Relaxed surfaces of MgOTi2N2 (I4/mmm)

Miller indices refer to the conventional cell with roughly a = 3.0 Å, c = 38.4 Å. A slab's termination, or an adsorbate's site, needn't be the most stable one. Unless it was free, the lattice is the bulk crystal's, which may come from another functional.

A (001) slab with Mg3O3 beyond the crystal's formula (6 Mg, 6 N, 6 O and 6 Ti atoms), relaxed in r2SCAN:
24
Lattice="2.9844 0 0 0 2.9844 0 0 0 38.0296" pbc="T T F"
O 1.492 1.492 7.328
Mg 0 0 7.372
Mg 1.492 1.492 9.444
O 0 0 9.451
Mg 0 0 11.548
O 1.492 1.492 11.545
N 0 0 13.689
Ti 1.492 1.492 13.805
Ti 0 0 15.843
N 1.492 1.492 15.836
Ti 1.492 1.492 17.92
N 0 0 17.977
Ti 0 0 20.11
N 1.492 1.492 20.052
N 0 0 22.193
Ti 1.492 1.492 22.186
Ti 0 0 24.225
N 1.492 1.492 24.341
O 0 0 26.484
Mg 1.492 1.492 26.481
Mg 0 0 28.585
O 1.492 1.492 28.578
O 0 0 30.701
Mg 1.492 1.492 30.658

A (001) slab (3 Mg, 6 N, 3 O and 6 Ti atoms), relaxed in r2SCAN:
18
Lattice="2.9844 0 0 0 2.9844 0 0 0 31.7528" pbc="T T F"
N 0 0 7.307
Ti 1.492 1.492 7.499
Ti 0 0 9.504
N 1.492 1.492 9.475
Ti 1.492 1.492 11.517
N 0 0 11.647
Mg 0 0 13.778
O 1.492 1.492 13.777
O 0 0 15.876
Mg 1.492 1.492 15.876
Mg 0 0 17.975
O 1.492 1.492 17.976
N 0 0 20.105
Ti 1.492 1.492 20.235
Ti 0 0 22.249
N 1.492 1.492 22.278
Ti 1.492 1.492 24.254
N 0 0 24.446
